Relaxed structures: Cu2HfBr6

One point defect at a time was put into Cu2HfBr6: Cu vacancy; Hf vacancy. The perfect cell has 36 atoms. Its lattice was held, and the atoms relaxed.

Cu2HfBr6 (R-3), relaxed in r2SCAN+D3(BJ) (VASP):
{"group": "R-3", "cell": {"a": 6.678, "c": 18.452}, "sites": [["Br", "18f", 0.0078, 0.3567, 0.5843], ["Cu", "6c", 0, 0, 0.4236], ["Hf", "3a", 0, 0, 0]]}

Cu2HfBr6 (R-3), relaxed in rev-vdW-DF2 (VASP):
{"group": "R-3", "cell": {"a": 6.689, "c": 18.528}, "sites": [["Br", "18f", 0.0051, 0.6473, 0.5841], ["Cu", "6c", 0, 0, 0.4234], ["Hf", "3a", 0, 0, 0]]}

A neutral Cu vacancy in Cu2HfBr6 (R-3), 36-atom cell, relaxed in r2SCAN+D3(BJ) (VASP):
{"group": "R3", "cell": {"a": 13.356, "c": 18.452}, "sites": [["Br", "9b", 0.0025, 0.3231, 0.4178], ["Br", "9b", 0.0058, 0.8439, 0.0828], ["Br", "9b", 0.008, 0.8289, 0.4144], ["Br", "9b", 0.011, 0.1692, 0.2506], ["Br", "9b", 0.0117, 0.6711, 0.2505], ["Br", "9b", 0.1628, 0.0071, 0.9186], ["Br", "9b", 0.1653, 0.4932, 0.2542], ["Br", "9b", 0.1714, 0.6788, 0.4189], ["Cu", "3a", 0, 0, 0.4057], ["Cu", "9b", 0.0015, 0.4981, 0.4168], ["Cu", "9b", 0.1669, 0.8325, 0.9178], ["Hf", "3a", 0, 0, 0.0002], ["Hf", "9b", 0.1659, 0.3403, 0.3298]]}

A neutral Cu vacancy in Cu2HfBr6 (R-3), 36-atom cell, relaxed in rev-vdW-DF2 (VASP):
{"group": "R3", "cell": {"a": 13.378, "c": 18.528}, "sites": [["Br", "9b", 0.0018, 0.322, 0.4181], ["Br", "9b", 0.0072, 0.8273, 0.4147], ["Br", "9b", 0.0086, 0.845, 0.0831], ["Br", "9b", 0.0114, 0.1682, 0.2506], ["Br", "9b", 0.0119, 0.6698, 0.2503], ["Br", "9b", 0.1646, 0.0098, 0.9185], ["Br", "9b", 0.1649, 0.4936, 0.2538], ["Br", "9b", 0.1725, 0.1602, 0.7522], ["Cu", "3a", 0, 0, 0.4067], ["Cu", "9b", 0.0006, 0.4982, 0.4179], ["Cu", "9b", 0.1668, 0.3338, 0.9168], ["Hf", "3a", 0, 0, 0], ["Hf", "9b", 0.1659, 0.3406, 0.3296]]}

A neutral Hf vacancy in Cu2HfBr6 (R-3), 36-atom cell, spin-polarized, relaxed in r2SCAN+D3(BJ) (VASP):
{"group": "R-3", "cell": {"a": 13.356, "c": 18.452}, "sites": [["Br", "18f", 0.0052, 0.6915, 0.2457], ["Br", "18f", 0.0097, 0.8243, 0.7393], ["Br", "18f", 0.0141, 0.8335, 0.421], ["Br", "18f", 0.036, 0.8445, 0.0737], ["Cu", "6c", 0, 0, 0.4072], ["Cu", "18f", 0.0375, 0.5186, 0.6376], ["Hf", "9e", 0, 0.5, 0]]}

A neutral Hf vacancy in Cu2HfBr6 (R-3), 36-atom cell, spin-polarized, relaxed in rev-vdW-DF2 (VASP):
{"group": "R-3", "cell": {"a": 13.378, "c": 18.528}, "sites": [["Br", "18f", 0.0062, 0.6915, 0.2447], ["Br", "18f", 0.0094, 0.8251, 0.7398], ["Br", "18f", 0.0124, 0.832, 0.4211], ["Br", "18f", 0.0362, 0.8452, 0.0742], ["Cu", "6c", 0, 0, 0.403], ["Cu", "18f", 0.0369, 0.5185, 0.6377], ["Hf", "9e", 0, 0.5, 0]]}
